Relaxed structures from a DFT study of these cases:
- solid SbCl5; molecular crystal
- gaseous SbCl5

They can include metastable forms, forms that only their symmetry keeps from distorting, and reference structures, such as a clean host or a free molecule. Many lattices were held, and may come from another functional.

The crystal (SbCl5), relaxed in rev-vdW-DF2 with the lattice free:
{"group": "C222_1", "cell": {"a": 7.39, "b": 12.761, "c": 7.876}, "sites": [["Cl", "4b", 0, 0.3458, 0.25], ["Cl", "8c", 0.0428, 0.1618, 0.5497], ["Cl", "8c", 0.2259, 0.4251, 0.715], ["Sb", "4b", 0, 0.1632, 0.25]]}
